Relaxed structures from a DFT study of amorphous Al2Sc; melt-quenched

They can include metastable forms, forms that only their symmetry keeps from distorting, and reference structures, such as a clean host or a free molecule. Many lattices were held, and may come from another functional. Learned potentials proposed many of the starting structures, and made any amorphous part.

A cell of the glass (94 Al and 47 Sc atoms), relaxed in PBEsol with its volume free:
141
Lattice="13.8157 0 0 0 13.8157 0 0 0 13.8157" pbc="T T T"
Al 13.423 5.68 0.087
Al 1.208 1.015 0.249
Al 4.165 10.004 0.283
Sc 4.033 1.365 0.501
Al 11.57 3.891 0.638
Sc 11.521 9.821 0.823
Sc 8.795 4.2 0.898
Sc 9.841 1.235 1.09
Al 6.919 1.833 1.279
Al 3.978 6.088 1.31
Al 13.741 8.072 1.463
Sc 2.555 12.182 1.523
Sc 6.882 11.004 1.625
Sc 10.979 6.502 1.672
Al 7.687 6.618 1.686
Al 9.672 12.042 1.789
Sc 12.715 13.262 1.859
Sc 0.192 3.202 2.041
Al 1.369 5.866 2.032
Al 3.178 3.591 2.208
Sc 2.745 8.654 2.169
Al 0.297 10.572 2.198
Al 5.251 13.293 2.299
Al 5.79 8.327 2.449
Al 1.755 0.882 2.806
Al 7.789 13.652 2.849
Sc 9.181 8.992 2.952
Al 5.07 1.966 3.274
Al 4.482 10.775 3.301
Sc 5.691 5.108 3.382
Al 11.576 11.121 3.445
Sc 11.117 3.269 3.506
Al 8.935 5.242 3.516
Al 11.989 8.322 3.549
Al 10.457 0.245 3.722
Al 12.93 5.723 3.858
Sc 7.977 2.49 4.021
Al 12.982 1.073 4.085
Al 1.011 7.829 4.109
Al 0.796 12.448 4.133
Al 6.809 10.037 4.207
Al 3.452 13.165 4.281
Sc 2.538 5.295 4.451
Al 4.186 7.96 4.502
Al 7.185 7.317 4.64
Al 13.802 3.369 4.795
Sc 8.902 11.826 4.823
Al 13.573 10.106 5.048
Sc 2.693 2.317 5.141
Sc 2.596 10.232 5.312
Al 10.798 9.635 5.546
Sc 6.045 0.233 5.585
Al 5.39 3.159 5.725
Sc 10.044 6.753 5.658
Al 7.465 4.949 5.774
Sc 12.05 12.753 5.906
Al 9.785 3.483 6.048
Al 0.645 0.602 6.122
Al 8.299 9.194 6.134
Al 5.002 6.098 6.184
Sc 13.139 7.455 6.335
Sc 9.434 0.636 6.358
Al 12.025 4.817 6.434
Al 2.32 7.076 6.508
Sc 5.545 11.005 6.54
Al 0.871 4.686 6.749
Al 0.779 11.796 7
Sc 3.069 13.512 7.028
Sc 12.303 2.078 7.215
Al 3.386 4.227 7.235
Al 4.274 8.607 7.158
Al 7.315 2.27 7.338
Al 12.537 9.997 7.399
Al 10.023 11.534 7.529
Al 1.216 9.205 7.64
Al 7.647 12.647 7.584
Al 8.946 5.16 7.941
Sc 7.029 7.364 7.96
Al 1.6 2.268 8.092
Al 6.136 4.614 8.21
Al 3.247 10.94 8.276
Sc 10.161 8.829 8.52
Al 7.724 10.171 8.503
Al 13.735 0.001 8.626
Al 9.661 2.429 8.592
Al 11.7 6.503 8.644
Al 5.29 13.128 8.587
Al 0.949 6.727 8.657
Al 10.79 -0.001 8.786
Sc 4.61 2.155 8.789
Sc 3.885 6.423 9.068
Sc 13.512 4.308 9.216
Al 12.131 11.459 9.309
Al 5.312 9.176 9.466
Sc 7.722 0.672 9.848
Al 10.776 4.393 9.831
Al 2.905 13.763 9.816
Sc 13.077 8.712 9.895
Al 2.425 4.072 10.133
Al 9.046 6.662 10.068
Al 2.128 8.978 10.141
Sc 1.002 11.661 10.228
Al 12.015 2.012 10.252
Al 6.819 11.754 10.377
Sc 7.991 3.958 10.512
Sc 9.64 11.694 10.584
Al 5.074 4.245 10.662
Al 6.176 6.644 10.812
Sc 0.905 1.599 10.983
Al 12.499 13.348 11.041
Sc 7.792 8.957 11.083
Sc 4.012 11.101 11.072
Al 5.191 13.669 11.253
Sc 0.962 6.342 11.358
Al 10.565 8.946 11.506
Al 9.997 0.637 11.623
Al 3.499 2.142 11.648
Al 6.021 2.128 11.715
Al 3.912 8.367 11.823
Al 12.538 10.728 11.918
Al 13.071 3.898 11.994
Sc 11.038 6.103 12.077
Al 10.383 3.276 12.233
Al 3.809 5.837 12.23
Al 2.584 13.187 12.394
Al 8.08 6.026 12.598
Al 12.935 8.103 12.732
Al 8.172 2.198 12.833
Al 6.34 10.535 12.755
Sc 1.359 9.93 13.031
Sc 7.661 13.208 13.03
Sc 12.426 1.399 13.172
Al 0.102 12.548 13.225
Sc 1.919 3.97 13.318
Al 8.992 10.661 13.292
Al 10.984 12.637 13.338
Sc 5.966 7.727 13.597
Al 4.904 12.522 13.646
Sc 5.723 4.209 13.704
Al 2.039 7.234 13.674
Al 9.221 8.061 13.804

A cell of the glass (94 Al and 47 Sc atoms), relaxed in PBEsol with its volume free:
141
Lattice="13.7943 0 0 0 13.7943 0 0 0 13.7943" pbc="T T T"
Al 6.889 0.347 0.028
Al 10.665 0.416 0.162
Al 4.323 0.873 0.426
Al 4.449 10.86 0.393
Sc 1.541 1.29 0.608
Sc 1.193 9.955 0.704
Al 12.12 10.205 0.715
Al 12.544 2.426 0.863
Sc 3.672 8.092 0.934
Al 8.651 2.018 0.968
Al 7.184 11.563 0.96
Al 0.93 6.992 1.28
Sc 9.309 9.332 1.257
Al 2.498 12.529 1.308
Al 4.912 5.617 1.445
Sc 7.373 6.799 1.372
Al 10.075 12.1 1.429
Al 0.987 4.074 1.472
Sc 13.011 12.903 1.505
Al 3.614 3.208 1.775
Al 12.56 5.788 2.046
Al 6.137 9.405 2.023
Al 10.196 6.797 2.138
Al 7.412 4.069 2.162
Al 6.153 1.802 2.3
Sc 10.381 3.836 2.268
Sc 5.257 12.849 2.608
Al 8.123 13.65 2.671
Al 10.733 0.863 2.756
Al 2.759 5.727 2.831
Al 13.755 1.392 3.011
Sc 12.759 8.364 3.144
Sc 3.419 10.63 3.223
Al 11.422 10.867 3.293
Al 1.831 8.349 3.407
Al 0.474 10.913 3.416
Al 8.302 10.998 3.448
Al 13.072 3.804 3.511
Sc 4.623 7.812 3.829
Sc 2.039 13.574 3.843
Sc 5.275 4.595 3.976
Al 8.489 5.518 4.014
Al 7.4 8.117 4.09
Sc 2.082 3.142 4.216
Al 4.527 1.478 4.265
Sc 8.363 2.393 4.349
Al 12.798 13.129 4.506
Sc 10.063 8.697 4.586
Al 5.942 10.587 4.672
Sc 0.727 6.079 4.839
Sc 11.244 5.372 4.957
Sc 10.032 12.827 4.974
Sc 11.522 2.074 5.117
Sc 6.98 13.345 5.34
Al 4.13 12.554 5.496
Al 0.434 1.175 5.777
Sc 12.558 10.482 5.831
Al 1.624 11.482 5.767
Al 3.454 6.375 5.944
Al 3.9 9.683 5.907
Al 13.662 3.711 6.053
Al 12.319 7.67 6.138
Al 6.953 4.599 6.209
Al 8.293 10.492 6.155
Al 2.887 1.382 6.291
Al 5.987 7.142 6.253
Al 4.769 3.125 6.428
Al 8.766 6.794 6.394
Sc 1.361 8.709 6.44
Al 9.461 3.837 6.704
Al 9.697 1.078 7.006
Al 2.29 4.086 7.154
Al 7.291 2.126 7.261
Al 5.069 0.397 7.395
Sc 12.418 0.008 7.497
Al 10.63 11.554 7.511
Al 8.377 12.675 7.612
Sc 5.841 11.44 7.68
Al 11.808 3.195 7.845
Al 13.414 5.699 7.796
Sc 10.11 8.85 7.933
Al 7.201 8.797 8.11
Al 3.118 10.846 8.149
Sc 1.876 13.37 8.051
Al 2.093 6.54 8.228
Al 0.308 11.011 8.196
Sc 4.286 8.321 8.297
Sc 4.843 5.236 8.398
Sc 10.612 5.85 8.449
Al 0.666 2.205 8.471
Al 12.973 8.631 8.527
Al 7.832 5.332 8.635
Sc 3.687 2.228 9.089
Sc 7.07 0.32 9.52
Sc 9.486 2.751 9.536
Al 10.28 13.427 9.501
Al 1.781 8.965 9.551
Al 6.437 3.123 9.688
Al 11.477 10.679 9.782
Al 4.214 13.034 9.82
Sc 8.638 11.012 9.987
Al 12.213 1.442 10.136
Al 5.888 10.043 10.096
Sc 1.78 4.385 10.205
Al 13.288 12.695 10.151
Al 5.938 7.355 10.291
Al 8.685 7.8 10.281
Al 0.219 6.849 10.381
Sc 12.536 4.308 10.45
Al 11.444 7.597 10.532
Al 1.901 11.641 10.453
Al 3.262 6.834 10.697
Sc 1.508 0.849 10.883
Al 4.606 4.506 11.151
Al 10.116 5.267 11.266
Sc 7.402 5.326 11.431
Sc 13.522 9.795 11.45
Al 5.254 1.165 11.571
Sc 3.635 9.593 11.741
Al 8.926 13.752 11.764
Al 7.774 2.444 11.897
Sc 6.142 12.136 11.968
Al 10.388 9.43 12.14
Al 3.185 2.614 12.279
Sc 11.432 12.112 12.318
Sc 10.604 2.546 12.381
Al 0.465 3.043 12.502
Al 3.361 12.79 12.466
Al 1.491 7.875 12.608
Al 13.011 0.696 12.676
Al 0.164 5.56 12.672
Sc 6.976 9.058 12.693
Al 8.773 11.343 12.822
Al 0.741 12.352 12.821
Al 5.34 6.661 12.861
Al 9.301 7.149 13.076
Sc 2.843 5.281 13.354
Sc 12.265 7.647 13.448
Al 11.53 4.876 13.523
Sc 5.777 3.444 13.632
Al 8.761 4.508 13.704

A cell of the glass (94 Al and 47 Sc atoms), relaxed in PBEsol with its volume free:
141
Lattice="13.825 0 0 0 13.825 0 0 0 13.825" pbc="T T T"
Sc 7.256 4.385 0.245
Sc 0.932 7.457 0.178
Al 3.269 9.1 0.434
Al 11.605 11.155 0.375
Al 11.626 2.359 0.458
Al 9.912 9.072 0.519
Al 5.778 10.358 0.818
Al 4.486 4.172 0.871
Sc 0.819 0.85 1.046
Sc 0.775 11.102 1.033
Sc 12.545 5.136 1.284
Sc 9.021 11.533 1.433
Al 3.81 1.608 1.521
Al 7.523 8.594 1.762
Al 3.402 6.533 1.89
Sc 1.846 4.13 2.046
Al 9.442 3.193 2.079
Sc 5.757 12.946 2.083
Al 8.494 0.241 2.207
Sc 9.484 6.477 2.157
Sc 12.416 8.776 2.158
Al 3.625 10.856 2.248
Al 6.307 6.041 2.425
Sc 6.639 2.332 2.481
Al 13.218 2.751 2.593
Al 2.765 13.135 2.597
Sc 11.308 0.695 2.782
Al 0.624 6.653 2.816
Al 12.038 11.745 2.825
Al 1.973 8.858 3.02
Sc 5.029 8.588 3.168
Al 9.602 9.416 3.317
Al 0.209 13.366 3.379
Al 2.237 1.788 3.528
Al 11.883 6.382 3.637
Al 7.215 10.712 3.66
Sc 4.507 3.998 3.759
Al 4.667 0.824 4.019
Al 0.594 10.768 4.035
Al 8.951 1.728 4.349
Sc 7.97 4.595 4.348
Sc 11.051 3.718 4.437
Al 13.691 4.739 4.425
Sc 9.671 12.249 4.479
Al 7.062 13.499 4.48
Sc 2.778 6.731 4.832
Al 11.862 10.074 4.76
Sc 4.685 11.576 4.785
Sc 0.071 1.83 5.049
Al 2.139 3.934 5.198
Al 5.601 6.33 5.223
Al 10.539 7.786 5.223
Sc 13.687 7.973 5.334
Al 6.384 2.463 5.444
Al 2.065 12.959 5.356
Al 11.253 0.979 5.645
Sc 7.716 8.322 5.601
Sc 12.967 12.468 5.849
Al 4.822 8.927 6.049
Al 3.327 1.851 6.064
Al 5.297 0.026 6.45
Al 12.061 5.847 6.428
Al 9.219 3.103 6.645
Al 9.354 5.849 6.61
Al 9.953 10.051 6.593
Sc 1.959 10.019 6.679
Al 8.022 0.559 6.923
Al 1.047 5.654 6.924
Sc 7.483 11.482 6.896
Al 12.522 3.387 6.965
Al 6.988 4.647 7.071
Al 10.408 12.634 7.124
Sc 4.049 4.652 7.215
Al 12.714 9.958 7.357
Al 13.451 0.893 7.517
Al 4.021 11.775 7.519
Al 3.297 7.463 7.675
Al 5.995 7.088 7.895
Al 1.317 12.625 7.895
Sc 1.435 2.953 8.026
Al 5.579 2.18 8.12
Al 10.601 1.4 8.191
Sc 10.96 7.743 8.263
Al 0.446 7.962 8.277
Al 3.431 0.565 8.497
Al 8.319 8.869 8.457
Sc 5.414 9.755 8.856
Al 10.551 4.17 8.971
Al 12.513 12.874 8.991
Sc 6.085 13.219 8.958
Al 8.972 13.204 9.223
Sc 8.208 2.364 9.317
Al 2.194 5.431 9.313
Sc 13.124 5.455 9.276
Sc 8.393 6.123 9.371
Sc 10.775 10.821 9.356
Al 12.751 2.454 9.494
Al 5.93 4.466 9.513
Al 0.41 10.708 9.502
Al 2.649 9.197 9.551
Al 3.538 3.015 9.954
Al 7.871 10.893 10.01
Sc 1.112 0.629 10.13
Sc 3.07 11.984 10.202
Sc 4.384 6.916 10.459
Al 12.659 8.563 10.459
Sc 10.812 0.717 10.949
Al 0.898 3.589 10.908
Al 6.871 8.284 10.886
Al 10.841 6.167 11.026
Al 4.558 0.544 11.124
Al 1.381 7.209 11.077
Sc 9.802 8.773 11.245
Al 7.561 0.245 11.287
Al 5.784 11.875 11.336
Al 8.912 4.072 11.507
Al 6.561 2.725 11.618
Al 6.801 5.768 11.649
Sc 11.719 3.553 11.748
Sc 12.793 11.991 11.707
Al 4.574 9.605 11.849
Al 4.648 4.472 12.085
Sc 1.628 10.012 12.067
Al 13.362 5.7 12.227
Sc 9.56 11.951 12.16
Al 13.293 1.116 12.326
Al 1.45 13.014 12.585
Sc 2.795 2.179 12.69
Al 7.67 9.863 12.913
Al 2.364 5.213 13.016
Al 12.855 9.343 12.999
Al 8.532 6.97 13.222
Sc 8.804 1.625 13.45
Al 11.438 7.142 13.537
Al 7.084 12.628 13.527
Al 0.301 3.403 13.559
Sc 3.937 12.507 13.569
Al 5.791 1.209 13.655
Al 10.097 4.702 13.746
Sc 5.545 7.384 13.697
Al 11.195 13.675 13.723
